Relaxed structures from a DFT study of these cases:
- atomic Si on the Al-terminated θ-CuAl2(001) surface; 1.4 Si atoms/nm²
- subsurface interstitial Si under the Al-terminated θ-CuAl2(001) surface; 1.4 Si atoms/nm²
- inward diffusion of Si at the Al-terminated θ-CuAl2(001) surface; 1.4 Si atoms/nm²
- outward diffusion of Si at the Al-terminated θ-CuAl2(001) surface; 1.4 Si atoms/nm²
- the transition state for diffusion of Si into the Al-terminated θ-CuAl2(001) surface; 1.4 Si atoms/nm²

They can include metastable forms, forms that only their symmetry keeps from distorting, and reference structures, such as a clean host or a free molecule. Many lattices were held, and may come from another functional. Learned potentials proposed many of the starting structures, and made any amorphous part.

A slab (48 Al, 20 Cu and 1 Si atoms), relaxed in rev-vdW-DF2 with the first 24 atoms held:
69
Lattice="8.5418 0 0 0 8.5418 0 0 0 25.7" pbc="T T F"
Al 2.135 0.783 5.5
Al 5.054 2.135 5.5
Al 7.758 2.135 5.5
Al 2.135 3.488 5.5
Al 6.406 5.054 5.5
Al 0.783 6.406 5.5
Al 3.488 6.406 5.5
Al 6.406 7.758 5.5
Cu 0 0 6.717
Cu 4.271 0 6.717
Cu 0 4.271 6.717
Cu 4.271 4.271 6.717
Al 6.406 0.783 7.934
Al 0.783 2.135 7.934
Al 3.488 2.135 7.934
Al 6.406 3.488 7.934
Al 2.135 5.054 7.934
Al 5.054 6.406 7.934
Al 7.758 6.406 7.934
Al 2.135 7.758 7.934
Cu 0 0 9.15
Cu 4.271 0 9.15
Cu 0 4.271 9.15
Cu 4.271 4.271 9.15
Al 2.13 0.785 10.364
Al 5.054 2.141 10.365
Al 7.777 2.133 10.36
Al 2.138 3.508 10.362
Al 6.402 5.036 10.36
Al 0.764 6.412 10.361
Al 3.487 6.403 10.363
Al 6.41 7.759 10.365
Cu 4.27 0.002 11.536
Cu 8.541 0.002 11.566
Cu 4.27 4.273 11.566
Cu 8.541 4.273 11.567
Al 6.407 0.784 12.753
Al 0.77 2.124 12.765
Al 3.49 2.139 12.754
Al 6.392 3.504 12.765
Al 2.148 5.044 12.765
Al 5.049 6.407 12.754
Al 7.77 6.423 12.765
Al 2.133 7.765 12.754
Cu 4.27 0.003 13.929
Cu 8.541 0.002 14.016
Cu 0 4.273 13.967
Cu 4.27 4.274 14.017
Al 2.145 0.758 15.157
Al 5.027 2.128 15.156
Al 7.74 2.12 15.195
Al 2.153 3.472 15.195
Al 6.39 5.073 15.195
Al 0.8 6.425 15.194
Al 3.513 6.418 15.157
Al 6.396 7.786 15.154
Cu 0 4.272 16.336
Cu 4.27 0.001 16.421
Cu 0 0.002 16.529
Cu 4.272 4.273 16.531
Al 6.368 0.84 17.452
Al 3.431 2.098 17.452
Al 5.115 6.447 17.45
Al 2.172 7.702 17.452
Al 0.782 2.132 17.612
Al 6.403 3.49 17.612
Al 2.14 5.052 17.614
Al 7.764 6.411 17.613
Si 0.001 4.271 18.824

A slab (48 Al, 20 Cu and 1 Si atoms), relaxed in rev-vdW-DF2 with the first 24 atoms held:
69
Lattice="8.5418 0 0 0 8.5418 0 0 0 25.7" pbc="T T F"
Al 2.135 0.783 5.5
Al 5.054 2.135 5.5
Al 7.758 2.135 5.5
Al 2.135 3.488 5.5
Al 6.406 5.054 5.5
Al 0.783 6.406 5.5
Al 3.488 6.406 5.5
Al 6.406 7.758 5.5
Cu 0 0 6.717
Cu 4.271 0 6.717
Cu 0 4.271 6.717
Cu 4.271 4.271 6.717
Al 6.406 0.783 7.934
Al 0.783 2.135 7.934
Al 3.488 2.135 7.934
Al 6.406 3.488 7.934
Al 2.135 5.054 7.934
Al 5.054 6.406 7.934
Al 7.758 6.406 7.934
Al 2.135 7.758 7.934
Cu 0 0 9.15
Cu 4.271 0 9.15
Cu 0 4.271 9.15
Cu 4.271 4.271 9.15
Al 5.061 2.157 10.311
Al 3.481 6.412 10.332
Al 6.422 7.702 10.298
Al 2.123 0.78 10.356
Al 7.81 2.152 10.358
Al 2.126 3.5 10.393
Al 6.421 5.022 10.378
Al 0.77 6.414 10.357
Cu 4.252 0.011 11.546
Cu 0.025 0.01 11.596
Cu 0 4.279 11.614
Cu 4.284 4.289 11.583
Al 6.409 0.849 12.431
Al 3.434 2.179 12.73
Al 2.127 5.119 12.739
Al 5.097 6.43 12.703
Al 6.419 3.532 12.843
Al 7.819 6.419 12.755
Al 2.131 7.807 12.788
Al 0.778 2.145 12.855
Cu 4.304 0.046 13.95
Cu 4.291 4.345 14.015
Cu 8.514 4.235 14.119
Cu 0.01 0.031 14.166
Si 6.474 1.217 14.879
Al 2.125 3.785 15.147
Al 6.458 7.211 15.054
Al 0.784 6.39 15.152
Al 3.598 6.449 15.199
Al 2.26 0.625 15.308
Al 4.346 2.345 15.452
Al 6.41 4.527 15.48
Al 0.036 2.106 15.865
Cu 4.753 0.068 16.389
Cu 4.124 4.306 16.885
Cu 0.114 4.283 16.98
Cu 0.673 8.257 17.002
Al 6.945 0.598 17.538
Al 2.076 5.834 17.514
Al 7.613 6.437 17.552
Al 2.076 2.798 17.682
Al 4.885 6.507 17.736
Al 2.894 8.473 18.063
Al 4.658 2.02 18.199
Al 6.389 4.063 18.153

A slab (48 Al, 20 Cu and 1 Si atoms), relaxed in rev-vdW-DF2 with the first 24 atoms held:
69
Lattice="8.5418 0 0 0 8.5418 0 0 0 25.7" pbc="T T F"
Al 2.135 0.783 5.5
Al 5.054 2.135 5.5
Al 7.758 2.135 5.5
Al 2.135 3.488 5.5
Al 6.406 5.054 5.5
Al 0.783 6.406 5.5
Al 3.488 6.406 5.5
Al 6.406 7.758 5.5
Cu 0 0 6.717
Cu 4.271 0 6.717
Cu 0 4.271 6.717
Cu 4.271 4.271 6.717
Al 6.406 0.783 7.934
Al 0.783 2.135 7.934
Al 3.488 2.135 7.934
Al 6.406 3.488 7.934
Al 2.135 5.054 7.934
Al 5.054 6.406 7.934
Al 7.758 6.406 7.934
Al 2.135 7.758 7.934
Cu 0 0 9.15
Cu 4.271 0 9.15
Cu 0 4.271 9.15
Cu 4.271 4.271 9.15
Al 7.765 2.135 10.348
Al 6.408 5.045 10.349
Al 3.492 6.406 10.349
Al 6.408 7.767 10.349
Al 2.131 0.78 10.351
Al 5.053 2.135 10.352
Al 2.13 3.489 10.35
Al 0.767 6.406 10.378
Cu 0.003 0.006 11.575
Cu 0.003 4.263 11.575
Cu 4.26 4.274 11.562
Cu 4.261 8.536 11.562
Al 6.4 0.786 12.742
Al 6.4 3.484 12.741
Al 0.725 2.134 12.809
Al 3.485 2.135 12.768
Al 2.109 5.046 12.76
Al 5.065 6.405 12.751
Al 7.763 6.405 12.781
Al 2.11 7.765 12.759
Cu 4.266 0.019 13.973
Cu 8.496 0.028 14.036
Cu 4.267 4.249 13.974
Cu 8.496 4.241 14.037
Al 2.096 0.788 15.119
Si 5 2.134 15.138
Al 2.096 3.48 15.117
Al 0.72 6.405 15.147
Al 3.456 6.404 15.13
Al 7.565 2.135 15.243
Al 6.401 5.052 15.189
Al 6.401 7.758 15.188
Cu 4.239 4.286 16.422
Cu 4.24 8.521 16.421
Cu 8.447 0.14 16.613
Cu 8.447 4.129 16.613
Al 2.057 5.102 17.415
Al 2.058 7.709 17.414
Al 1.698 2.136 17.495
Al 7.776 6.405 17.472
Al 4.352 2.133 17.722
Al 4.651 6.404 17.699
Al 6.218 0.057 17.908
Al 6.218 4.209 17.91
Al 7.755 2.133 18.224

A slab (48 Al, 20 Cu and 1 Si atoms), relaxed in rev-vdW-DF2 with the first 24 atoms held:
69
Lattice="8.5418 0 0 0 8.5418 0 0 0 25.7" pbc="T T F"
Al 2.135 0.783 5.5
Al 5.054 2.135 5.5
Al 7.758 2.135 5.5
Al 2.135 3.488 5.5
Al 6.406 5.054 5.5
Al 0.783 6.406 5.5
Al 3.488 6.406 5.5
Al 6.406 7.758 5.5
Cu 0 0 6.717
Cu 4.271 0 6.717
Cu 0 4.271 6.717
Cu 4.271 4.271 6.717
Al 6.406 0.783 7.934
Al 0.783 2.135 7.934
Al 3.488 2.135 7.934
Al 6.406 3.488 7.934
Al 2.135 5.054 7.934
Al 5.054 6.406 7.934
Al 7.758 6.406 7.934
Al 2.135 7.758 7.934
Cu 0 0 9.15
Cu 4.271 0 9.15
Cu 0 4.271 9.15
Cu 4.271 4.271 9.15
Al 2.129 0.774 10.371
Al 5.047 2.136 10.37
Al 7.77 2.127 10.355
Al 2.135 3.496 10.355
Al 6.399 5.037 10.363
Al 0.763 6.409 10.365
Al 3.488 6.405 10.366
Al 6.404 7.756 10.368
Cu 4.262 4.27 11.558
Cu 8.536 4.263 11.567
Cu 4.269 8.538 11.553
Cu 8.53 8.538 11.567
Al 3.476 2.135 12.74
Al 6.384 3.491 12.748
Al 2.133 5.049 12.739
Al 2.121 7.759 12.743
Al 6.402 0.777 12.76
Al 0.771 2.114 12.762
Al 5.055 6.4 12.751
Al 7.762 6.41 12.757
Cu 4.255 4.273 13.988
Cu 8.523 4.26 13.965
Cu 4.264 8.535 13.957
Cu 8.522 8.531 14.014
Al 2.111 0.748 15.143
Al 3.463 6.403 15.148
Al 5.013 2.138 15.159
Al 7.727 2.113 15.197
Al 2.116 3.479 15.166
Al 6.37 5.05 15.19
Al 0.761 6.404 15.203
Al 6.385 7.762 15.184
Cu 4.225 0.009 16.445
Cu 8.515 4.238 16.369
Cu 4.209 4.27 16.487
Cu 8.512 0.011 16.554
Al 3.323 2.124 17.395
Al 5.067 6.424 17.44
Al 2.14 7.671 17.434
Al 6.33 0.849 17.459
Si 0.774 2.114 17.45
Al 6.286 3.514 17.596
Al 2.123 5.044 17.605
Al 7.726 6.368 17.576
Al 0.001 4.035 18.976

A slab (48 Al, 20 Cu and 1 Si atoms), relaxed in rev-vdW-DF2 with the first 24 atoms held:
69
Lattice="8.5418 0 0 0 8.5418 0 0 0 25.7" pbc="T T F"
Al 2.135 0.783 5.5
Al 5.054 2.135 5.5
Al 7.758 2.135 5.5
Al 2.135 3.488 5.5
Al 6.406 5.054 5.5
Al 0.783 6.406 5.5
Al 3.488 6.406 5.5
Al 6.406 7.758 5.5
Cu 0 0 6.717
Cu 4.271 0 6.717
Cu 0 4.271 6.717
Cu 4.271 4.271 6.717
Al 6.406 0.783 7.934
Al 0.783 2.135 7.934
Al 3.488 2.135 7.934
Al 6.406 3.488 7.934
Al 2.135 5.054 7.934
Al 5.054 6.406 7.934
Al 7.758 6.406 7.934
Al 2.135 7.758 7.934
Cu 0 0 9.15
Cu 4.271 0 9.15
Cu 0 4.271 9.15
Cu 4.271 4.271 9.15
Al 2.134 0.771 10.348
Al 7.747 2.147 10.336
Al 2.13 3.467 10.327
Al 6.414 5.038 10.345
Al 0.767 6.415 10.349
Al 3.487 6.415 10.349
Al 5.04 2.133 10.375
Al 6.402 7.769 10.361
Cu 8.533 0.019 11.548
Cu 4.279 4.281 11.582
Cu 8.532 4.285 11.577
Cu 4.251 8.536 11.603
Al 2.116 5.072 12.592
Al 6.375 0.835 12.73
Al 3.466 2.117 12.742
Al 0.742 2.165 12.726
Al 5.129 6.416 12.681
Al 7.77 6.432 12.743
Al 6.434 3.506 12.787
Al 2.089 7.81 12.765
Cu 8.48 0.06 13.979
Cu 4.325 4.311 14.014
Cu 0.003 4.35 14.104
Cu 4.242 8.462 14.078
Al 2.13 3.247 14.948
Al 2.481 6.137 15.01
Al 2.012 0.531 15.342
Al 4.797 2.133 15.254
Al 8.12 2.162 15.36
Si 4.956 6.426 15.443
Al 6.494 8.475 15.406
Al 8.43 6.537 15.49
Al 6.481 4.396 15.568
Cu 3.765 4.33 16.461
Cu 4.179 0.008 16.694
Al 1.365 4.66 17.289
Cu 8.029 8.155 17.437
Cu 7.732 3.493 17.581
Al 1.847 7.432 17.583
Al 6.277 1.365 17.698
Al 3.42 2.153 17.729
Al 0.823 1.652 17.829
Al 7.297 5.913 17.991
Al 4.338 6.388 18.013
Al 5.41 3.91 18.306

A slab (48 Al, 20 Cu and 1 Si atoms), relaxed in rev-vdW-DF2 with the first 24 atoms held:
69
Lattice="8.5418 0 0 0 8.5418 0 0 0 25.7" pbc="T T F"
Al 2.135 0.783 5.5
Al 5.054 2.135 5.5
Al 7.758 2.135 5.5
Al 2.135 3.488 5.5
Al 6.406 5.054 5.5
Al 0.783 6.406 5.5
Al 3.488 6.406 5.5
Al 6.406 7.758 5.5
Cu 0 0 6.717
Cu 4.271 0 6.717
Cu 0 4.271 6.717
Cu 4.271 4.271 6.717
Al 6.406 0.783 7.934
Al 0.783 2.135 7.934
Al 3.488 2.135 7.934
Al 6.406 3.488 7.934
Al 2.135 5.054 7.934
Al 5.054 6.406 7.934
Al 7.758 6.406 7.934
Al 2.135 7.758 7.934
Cu 0 0 9.15
Cu 4.271 0 9.15
Cu 0 4.271 9.15
Cu 4.271 4.271 9.15
Al 2.136 0.772 10.348
Al 7.749 2.148 10.339
Al 2.13 3.468 10.327
Al 6.415 5.041 10.343
Al 0.767 6.417 10.346
Al 3.487 6.417 10.349
Al 5.043 2.134 10.374
Al 6.404 7.77 10.36
Cu 8.537 0.019 11.549
Cu 4.281 4.283 11.578
Cu 8.534 4.287 11.577
Cu 4.255 8.54 11.601
Al 2.119 5.081 12.588
Al 6.38 0.835 12.731
Al 3.472 2.118 12.747
Al 0.747 2.165 12.727
Al 5.129 6.419 12.677
Al 7.773 6.434 12.749
Al 6.438 3.507 12.788
Al 2.096 7.817 12.768
Cu 8.484 0.056 13.984
Cu 4.327 4.308 14.007
Cu 0.009 4.359 14.104
Cu 4.254 8.47 14.077
Al 2.132 3.254 14.948
Al 2.471 6.136 15.014
Al 2.023 0.539 15.335
Al 4.811 2.138 15.254
Al 8.108 2.168 15.341
Si 4.95 6.434 15.42
Al 6.499 8.476 15.416
Al 8.421 6.537 15.508
Al 6.483 4.417 15.571
Cu 3.782 4.333 16.454
Cu 4.185 0.016 16.696
Al 1.39 4.654 17.302
Cu 8.01 8.145 17.467
Cu 7.746 3.486 17.562
Al 1.838 7.43 17.576
Al 6.277 1.37 17.709
Al 3.431 2.163 17.731
Al 0.831 1.64 17.799
Al 7.36 5.889 18.045
Al 4.35 6.395 17.998
Al 5.428 3.927 18.307

A slab (48 Al, 20 Cu and 1 Si atoms), relaxed in rev-vdW-DF2 with the first 24 atoms held:
69
Lattice="8.5418 0 0 0 8.5418 0 0 0 25.7" pbc="T T F"
Al 2.135 0.783 5.5
Al 5.054 2.135 5.5
Al 7.758 2.135 5.5
Al 2.135 3.488 5.5
Al 6.406 5.054 5.5
Al 0.783 6.406 5.5
Al 3.488 6.406 5.5
Al 6.406 7.758 5.5
Cu 0 0 6.717
Cu 4.271 0 6.717
Cu 0 4.271 6.717
Cu 4.271 4.271 6.717
Al 6.406 0.783 7.934
Al 0.783 2.135 7.934
Al 3.488 2.135 7.934
Al 6.406 3.488 7.934
Al 2.135 5.054 7.934
Al 5.054 6.406 7.934
Al 7.758 6.406 7.934
Al 2.135 7.758 7.934
Cu 0 0 9.15
Cu 4.271 0 9.15
Cu 0 4.271 9.15
Cu 4.271 4.271 9.15
Al 2.136 0.789 10.368
Al 5.033 2.134 10.364
Al 7.759 2.14 10.365
Al 2.13 3.507 10.365
Al 6.407 5.046 10.355
Al 0.779 6.407 10.368
Al 3.504 6.416 10.357
Al 6.4 7.768 10.374
Cu 0.001 0.008 11.55
Cu 4.262 0.006 11.569
Cu 4.269 4.281 11.568
Cu 8.535 4.276 11.558
Al 6.395 0.79 12.739
Al 0.79 2.147 12.748
Al 6.406 3.498 12.742
Al 2.116 5.058 12.747
Al 7.747 6.413 12.738
Al 3.497 2.136 12.758
Al 5.042 6.431 12.769
Al 2.134 7.77 12.76
Cu 4.252 0.015 14.016
Cu 8.537 0.013 13.953
Cu 4.254 4.287 13.966
Cu 8.528 4.275 13.988
Al 7.735 2.144 15.144
Al 6.382 7.798 15.135
Al 2.113 0.789 15.181
Al 5.031 2.141 15.208
Al 2.099 3.501 15.189
Al 6.386 5.069 15.167
Al 0.743 6.409 15.158
Al 3.455 6.433 15.202
Cu 4.246 4.311 16.369
Cu 8.497 8.54 16.438
Cu 8.475 4.279 16.487
Cu 4.234 8.537 16.556
Al 6.409 0.859 17.433
Al 0.789 2.125 17.438
Al 7.593 6.428 17.388
Si 5.049 6.442 17.458
Al 2.052 7.687 17.451
Al 3.45 2.187 17.576
Al 6.393 3.485 17.599
Al 2.01 5.022 17.596
Al 4.278 4.518 18.971
